Relaxed structures from a DFT study of one Ir atom on free-standing monolayer h-BN with a four-atom hole (one N and its three neighbours) whose 6 rim atoms each carry one H

They can include metastable forms and reference structures, such as a clean host or a free molecule. Learned potentials proposed many of the starting structures, and made any amorphous part.

A slab (B33H6IrN35, net moment 3 μB), relaxed in r2SCAN+rVV10:
75
Lattice="14.9964 0 0 -7.4982 12.9873 0 0 0 14" pbc="T T F"
H 0.312 0.93 4.945
Ir 1.323 0.557 6.096
H 13.778 1.297 6.834
N 1.272 2.252 6.952
N -1.249 2.266 7.121
B 0.004 2.943 7.122
B 2.522 2.9 7.326
N 0.016 4.359 7.397
N 3.764 2.178 7.536
B 12.512 2.894 7.477
N 2.517 4.339 7.473
B -1.238 5.062 7.526
B 1.267 5.066 7.472
N 5.027 0.009 7.591
N 7.52 0.006 7.62
B 6.277 0.732 7.592
N 6.27 2.174 7.627
B 5.019 2.899 7.596
N -2.485 4.339 7.582
N 5.018 4.34 7.636
B 3.765 5.056 7.608
N -1.236 6.502 7.609
N 1.265 6.502 7.58
B 0.014 7.221 7.606
N 0.013 8.662 7.639
N -1.228 10.827 7.632
B 0.02 11.55 7.639
B 3.795 0.744 7.659
B 8.769 0.726 7.699
N 8.772 2.17 7.71
N 11.285 2.155 7.716
B 7.522 2.894 7.687
B 10.03 2.883 7.714
N 7.517 4.337 7.737
N 10.018 4.331 7.719
B 6.268 5.06 7.739
B 11.266 5.055 7.697
N -3.733 6.498 7.75
N 3.762 6.496 7.7
B -2.484 7.217 7.687
B 2.512 7.218 7.674
N -2.483 8.66 7.691
N 2.506 8.656 7.748
B -1.234 9.383 7.65
B 1.261 9.382 7.692
N -3.706 10.82 7.744
N 1.26 10.824 7.7
H 7.986 11.342 7.716
B -2.466 11.55 7.657
N 10.006 0 7.815
B 8.768 5.056 7.768
N 8.761 6.503 7.848
B 5.007 7.215 7.835
B 10.015 7.217 7.832
B -3.728 9.375 7.759
B 2.501 11.544 7.833
N 6.263 6.5 7.851
B 7.51 7.227 7.929
N -4.982 8.661 7.864
B 3.744 9.371 7.915
B 8.76 9.379 7.941
N -6.164 10.813 7.857
B -4.94 11.53 7.851
N -4.919 12.98 7.93
B 11.255 0.72 7.955
N 4.995 8.648 7.978
N 3.726 10.808 7.999
N 7.503 8.674 8.08
B 6.225 9.359 8.241
B 4.929 11.516 8.353
N 4.905 12.947 8.359
H 1.856 0.447 8.471
H 13.255 0.461 8.557
N 6.1 10.737 8.636
H 6.89 11.196 9.055

A slab (B33H6IrN35, net moment 3 μB), relaxed in r2SCAN+rVV10:
75
Lattice="14.9964 0 0 -7.4982 12.9873 0 0 0 14" pbc="T T F"
H 1.26 1.431 4.95
H 13.736 1.284 5.44
N 1.262 2.34 5.379
H 8.055 11.148 5.512
N -1.251 2.27 5.65
B 0.001 2.963 5.665
B 2.517 2.918 5.781
N 3.749 2.152 5.941
N 0.013 4.356 6.03
B 3.768 0.71 6.077
B 5.005 2.869 6.095
B 12.513 2.881 6.06
N 2.518 4.337 6.052
B 1.266 5.059 6.118
N -6.191 10.754 6.063
N -4.937 12.918 6.15
B 6.267 0.705 6.194
N 6.259 2.148 6.176
N -2.484 4.321 6.209
N 5.012 4.312 6.176
B -1.237 5.049 6.196
B 3.765 5.043 6.195
B -4.946 11.498 6.154
N -2.483 12.971 6.161
H 1.679 0.401 6.28
B 8.765 0.702 6.326
N 8.768 2.145 6.301
N 11.286 2.137 6.295
B 7.514 2.865 6.254
B 10.028 2.859 6.303
N 7.513 4.308 6.285
N 10.017 4.305 6.31
B 6.262 5.029 6.285
B 8.765 5.025 6.334
B 11.265 5.03 6.325
N -1.234 6.484 6.334
N 1.266 6.489 6.289
N 3.765 6.481 6.332
B 0.015 7.204 6.344
B 8.763 9.328 6.348
N -3.714 10.786 6.273
N -1.232 10.807 6.339
B -2.475 11.528 6.266
B 0.017 11.529 6.343
N 0.015 12.971 6.277
N -3.732 6.471 6.406
N 6.261 6.471 6.386
N 8.761 6.47 6.392
B -2.483 7.194 6.391
B 2.515 7.202 6.361
B 5.014 7.198 6.418
B 7.509 7.191 6.421
B 10.014 7.184 6.429
N -4.981 8.629 6.426
N -2.481 8.636 6.397
N 0.014 8.645 6.397
B -3.727 9.347 6.364
B -1.233 9.364 6.382
B 1.263 9.365 6.429
N 1.261 10.806 6.422
N 2.51 12.969 6.439
B 11.26 0.705 6.536
N 2.511 8.64 6.454
N 7.506 8.638 6.473
B 2.507 11.527 6.5
N 5.011 8.637 6.55
B 3.756 9.357 6.556
N 3.744 10.793 6.628
B 6.26 9.354 6.688
B 4.966 11.512 6.891
N 4.926 12.937 6.886
N 6.199 10.76 7.057
H 13.281 0.412 7.16
Ir 7.7 11.569 7.896
H 6.876 12.258 9.05

A slab (B33H6IrN35, net moment 3 μB), relaxed in r2SCAN+rVV10:
75
Lattice="14.9964 0 0 -7.4982 12.9873 0 0 0 14" pbc="T T F"
H 8.054 11.025 5.313
H 1.754 0.437 5.598
N -4.889 12.948 5.845
B -4.984 11.554 6.101
B 3.784 0.735 6.157
N 8.713 10.836 6.151
N 5.031 0.017 6.314
N 3.766 2.174 6.339
B 6.281 0.735 6.429
B 5.021 2.895 6.411
B 3.775 5.069 6.429
N 1.266 6.528 6.443
N 3.772 6.511 6.434
B 2.518 7.232 6.439
N -3.75 10.842 6.353
N -1.237 10.845 6.429
B -2.487 11.564 6.356
N 7.534 0.015 6.514
N 6.281 2.178 6.45
B 2.53 2.915 6.537
N 5.026 4.341 6.464
N 2.526 4.361 6.451
B 1.278 5.092 6.511
B 0.012 7.243 6.479
N -2.501 8.689 6.507
N 0.007 8.684 6.454
N 2.508 8.668 6.493
B -3.753 9.407 6.482
B -1.244 9.403 6.459
B 1.262 9.395 6.486
N 1.269 10.837 6.535
B 0.021 11.559 6.485
Ir 6.861 11.976 6.48
B 8.788 0.727 6.633
B 7.531 2.894 6.568
N 7.527 4.338 6.608
N 0.027 4.404 6.641
B -1.233 5.095 6.648
B 6.274 5.06 6.566
N -1.243 6.533 6.558
N 6.27 6.505 6.644
B -2.494 7.248 6.581
B 5.016 7.222 6.576
N -5.013 8.698 6.587
B 8.72 9.409 6.57
H 13.891 1.278 6.706
N 8.787 2.17 6.657
N 10.026 4.336 6.724
B 8.773 5.061 6.675
B 11.267 5.078 6.723
N -3.742 6.526 6.668
N 8.762 6.513 6.696
B 7.511 7.236 6.739
B 10.003 7.246 6.669
N 5.001 8.65 6.737
B 3.746 9.364 6.697
B 2.521 11.535 6.713
N -1.188 2.283 6.841
N 1.289 2.288 6.843
B 10.041 2.884 6.751
B 12.542 2.915 6.829
B 0.044 2.979 6.784
N -2.48 4.365 6.753
N 2.544 12.986 6.76
N 11.299 2.149 6.88
N 7.502 8.693 6.878
N 3.736 10.786 6.87
B 11.282 0.704 6.973
H 1.243 1.305 7.065
B 6.212 9.323 7.145
B 4.943 11.41 7.363
N 4.984 12.882 7.401
N 6.015 10.545 7.935
H 13.014 0.353 8.134
H 6.635 10.805 8.687

A slab (B33H6IrN35, net moment 3 μB), relaxed in r2SCAN+rVV10:
75
Lattice="14.9964 0 0 -7.4982 12.9873 0 0 0 14" pbc="T T F"
H 1.744 0.447 5.483
H 7.96 11.271 5.574
N -4.886 12.931 5.569
N -6.184 10.781 5.789
B -4.957 11.525 5.786
B 3.757 0.713 5.926
H 13.723 1.301 5.937
N 5.006 0.009 6.109
N 3.729 2.165 6.104
N -3.732 10.818 6.059
B -2.497 11.552 6.139
B 2.5 2.897 6.208
B 4.981 2.894 6.214
B -0.031 2.992 6.197
N 2.482 4.345 6.189
N -0.031 4.407 6.187
B 1.238 5.089 6.214
B 3.736 5.068 6.239
B -3.758 9.391 6.207
B 8.736 9.398 6.154
B 6.239 0.734 6.257
N -1.255 2.244 6.296
N 1.194 2.241 6.3
N 6.235 2.18 6.275
N 4.981 4.341 6.271
B -1.284 5.096 6.32
B 6.231 5.069 6.349
N -1.274 6.526 6.333
N 1.236 6.521 6.269
N 3.733 6.509 6.294
B -0.018 7.238 6.307
B 2.486 7.235 6.315
N -2.512 8.675 6.304
N -0.015 8.675 6.332
N 9.985 8.673 6.258
B -1.263 9.396 6.302
N -1.255 10.835 6.271
N 7.485 0.015 6.371
B 7.481 2.902 6.391
N 7.48 4.346 6.395
B 8.727 5.072 6.431
N 6.232 6.514 6.384
N 8.728 6.516 6.391
N 11.227 6.515 6.418
B -2.523 7.241 6.361
B 4.981 7.232 6.38
B 7.48 7.249 6.39
B 9.978 7.239 6.371
N 2.479 8.67 6.399
N 7.481 8.7 6.393
B 1.232 9.394 6.39
N 1.227 10.835 6.441
B -0.015 11.559 6.361
B 8.726 0.736 6.496
N 8.73 2.181 6.5
B 12.464 2.913 6.498
N 9.979 4.345 6.497
N 12.475 4.353 6.459
B 11.222 5.076 6.475
N 4.976 8.668 6.499
B 3.723 9.384 6.523
N 9.964 0.011 6.631
B 9.981 2.9 6.561
B 6.225 9.39 6.63
B 2.466 11.552 6.587
N 11.238 2.173 6.667
N 3.701 10.815 6.667
B 11.204 0.723 6.834
N 6.146 10.772 7.007
B 4.922 11.511 6.973
H 6.996 11.264 7.242
N 4.856 12.927 7.172
H 13.204 0.402 7.472
Ir 0.534 1.339 7.824
H 1.841 0.849 8.517

A slab (B33H6IrN35, net moment 3 μB), relaxed in r2SCAN+rVV10:
75
Lattice="14.9964 0 0 -7.4982 12.9873 0 0 0 14" pbc="T T F"
H 2.104 0.352 5.231
N -4.79 12.952 5.942
H 7.968 11.272 6.24
B -4.909 11.569 6.447
B 3.822 0.762 6.497
N 3.755 2.193 6.704
N -6.187 10.905 6.674
N 5.03 0.037 6.787
N -3.715 10.858 6.8
B 5.002 2.924 6.886
B -2.467 11.581 6.856
B 6.264 0.766 6.969
N 6.256 2.209 6.966
B 2.497 2.877 6.989
N 2.497 4.334 7.049
N 5 4.366 7.006
B 3.742 5.074 7.042
B -3.742 9.428 7.013
B 8.743 9.457 7.041
N -1.243 10.856 7.027
N 7.497 0.039 7.12
H 13.777 1.266 7.069
B 7.5 2.932 7.128
N 7.497 4.379 7.147
B 6.247 5.099 7.106
N 3.742 6.52 7.118
N -5.008 8.73 7.094
N -2.504 8.699 7.115
B -1.25 9.412 7.099
B -0.001 11.581 7.125
N -1.254 2.265 7.193
B 0.011 2.908 7.249
N 0.006 4.359 7.245
B 1.251 5.069 7.165
B 8.745 5.103 7.219
N -3.76 6.547 7.25
N -1.257 6.526 7.221
N 1.245 6.514 7.168
N 6.248 6.548 7.174
N 8.741 6.557 7.203
B -0.005 7.239 7.185
B 2.49 7.239 7.163
B -2.504 7.254 7.204
B 4.987 7.254 7.188
B 7.493 7.288 7.205
B 9.99 7.276 7.198
N -0.009 8.684 7.158
N 2.482 8.68 7.219
N 7.495 8.754 7.236
B 1.237 9.407 7.202
N 1.231 10.851 7.229
B 8.739 0.761 7.267
N 1.262 2.155 7.259
N 8.741 2.208 7.269
N -2.511 4.372 7.334
N 9.991 4.374 7.297
B -1.252 5.078 7.267
B 11.24 5.098 7.309
N 4.98 8.69 7.317
B 3.722 9.403 7.34
N 9.965 0.031 7.43
B 9.996 2.923 7.363
B 12.486 2.921 7.354
B 2.466 11.573 7.39
N 11.239 2.192 7.504
B 6.217 9.428 7.468
N 3.694 10.834 7.486
Ir 1.277 0.233 7.599
B 11.2 0.745 7.682
B 4.902 11.536 7.831
N 6.128 10.799 7.853
H 6.959 11.325 8.089
N 4.827 12.942 8.08
H 13.155 0.4 8.441
H 0.204 0.338 8.769

A slab (B33H6IrN35, net moment 3 μB), relaxed in r2SCAN+rVV10:
75
Lattice="14.9964 0 0 -7.4982 12.9873 0 0 0 14" pbc="T T F"
H 1.453 1.823 5.313
H 13.697 1.53 5.869
N 1.37 2.499 6.058
N -1.167 2.227 6.595
B 0.086 2.999 6.627
B 2.529 2.944 6.841
B 12.529 2.864 7.02
H 6.993 11.266 6.969
N 3.72 2.143 7.109
N 11.285 2.128 7.112
N 0.024 4.357 7.114
B 11.243 0.669 7.165
B 10.02 2.849 7.237
B 4.986 2.864 7.244
N -2.477 4.291 7.232
N 2.507 4.332 7.242
N 6.164 10.732 7.183
B 4.941 11.462 7.225
N 4.926 12.877 7.169
N 2.477 12.952 7.23
H 13.334 0.321 7.31
B 6.223 0.701 7.312
B 8.733 0.691 7.256
N 6.237 2.142 7.286
N 8.755 2.136 7.259
B 7.501 2.859 7.308
N 4.999 4.305 7.338
N 10.012 4.292 7.335
B -1.232 5.035 7.274
B 1.261 5.061 7.282
N 3.697 10.762 7.35
B 2.469 11.508 7.333
N -0.026 12.964 7.309
B 3.709 0.73 7.422
N 7.504 4.3 7.379
B 3.751 5.033 7.403
B 6.253 5.024 7.422
B 8.757 5.018 7.426
B 11.262 5.013 7.362
N 1.218 10.796 7.416
B -0.026 11.522 7.395
N -2.541 12.979 7.399
Ir 0.558 1.057 7.522
N -1.253 6.469 7.45
N 1.245 6.481 7.481
N 3.745 6.466 7.544
N 6.252 6.464 7.53
N 11.252 6.454 7.484
B -2.502 7.189 7.506
B -0.008 7.197 7.492
B 2.494 7.191 7.536
N -0.019 8.639 7.522
N 2.478 8.626 7.533
N 4.985 8.621 7.544
B 3.727 9.335 7.476
B 6.24 9.341 7.475
B -1.268 9.362 7.523
B 1.231 9.355 7.494
N -1.278 10.808 7.473
B -2.526 11.533 7.507
N 8.752 6.459 7.551
B 4.996 7.184 7.56
B 7.501 7.192 7.592
B 10.002 7.179 7.574
N -2.512 8.635 7.562
B -3.759 9.358 7.645
N -3.766 10.814 7.647
N 7.499 8.639 7.675
N 10 8.621 7.695
N 2.473 0.024 7.851
B 8.755 9.342 7.859
B -4.998 11.526 7.907
N -6.155 10.746 8.177
H 8.003 11.246 8.434
H 1.98 0.505 8.687

A slab (B33H6IrN35, net moment 3 μB), relaxed in r2SCAN+rVV10:
75
Lattice="14.9964 0 0 -7.4982 12.9873 0 0 0 14" pbc="T T F"
Ir -5.15 12.565 5.249
H 1.234 1.513 6.132
H 13.698 1.338 6.654
N 1.228 2.371 6.682
N -1.281 2.299 6.956
B -0.026 2.993 6.982
B 2.49 2.951 7.049
N 3.736 2.186 7.148
B 3.779 0.744 7.186
H 7.928 11.224 7.186
N -4.98 12.955 7.218
B -4.985 11.474 7.263
N 5 0.005 7.358
B 6.249 0.728 7.437
N 6.239 2.172 7.436
B 4.989 2.9 7.354
B 12.484 2.907 7.38
N -0.014 4.375 7.383
N 2.494 4.358 7.372
N 7.491 0.005 7.55
N 4.99 4.338 7.49
B -1.264 5.07 7.547
B 1.241 5.077 7.46
B 3.741 5.064 7.522
N -6.216 10.768 7.466
N -3.733 10.799 7.491
B -2.501 11.541 7.479
H 1.705 0.47 7.564
B 8.741 0.724 7.623
N 8.743 2.167 7.608
N 11.26 2.157 7.61
B 7.491 2.89 7.556
B 10.001 2.883 7.625
N 7.488 4.332 7.626
N 12.486 4.342 7.558
B 6.238 5.055 7.634
N 1.239 6.506 7.634
N -1.257 10.828 7.599
B -0.01 11.549 7.618
N 9.991 4.328 7.653
B 8.739 5.052 7.691
B 11.239 5.053 7.674
N -1.261 6.503 7.681
N 3.737 6.497 7.684
B -2.51 7.217 7.727
B -0.012 7.223 7.68
B 2.487 7.22 7.705
N -2.506 8.657 7.708
N -0.013 8.664 7.711
B -3.753 9.369 7.652
B -1.261 9.384 7.674
B 1.234 9.384 7.742
B 8.732 9.366 7.736
N 1.232 10.827 7.721
N 9.982 0.002 7.751
B 11.233 0.724 7.849
N 6.235 6.492 7.78
N 8.734 6.494 7.778
N 11.238 6.493 7.753
B 4.983 7.213 7.796
B 7.483 7.219 7.842
B 9.988 7.213 7.781
N 2.48 8.658 7.789
N 9.99 8.652 7.755
B 2.477 11.546 7.811
N 4.973 8.647 7.938
N 7.479 8.666 7.944
B 3.723 9.373 7.905
N 3.708 10.813 7.959
B 6.215 9.362 8.118
B 4.93 11.525 8.231
N 4.901 12.957 8.213
H 13.243 0.48 8.419
N 6.12 10.758 8.45
H 6.956 11.229 8.751
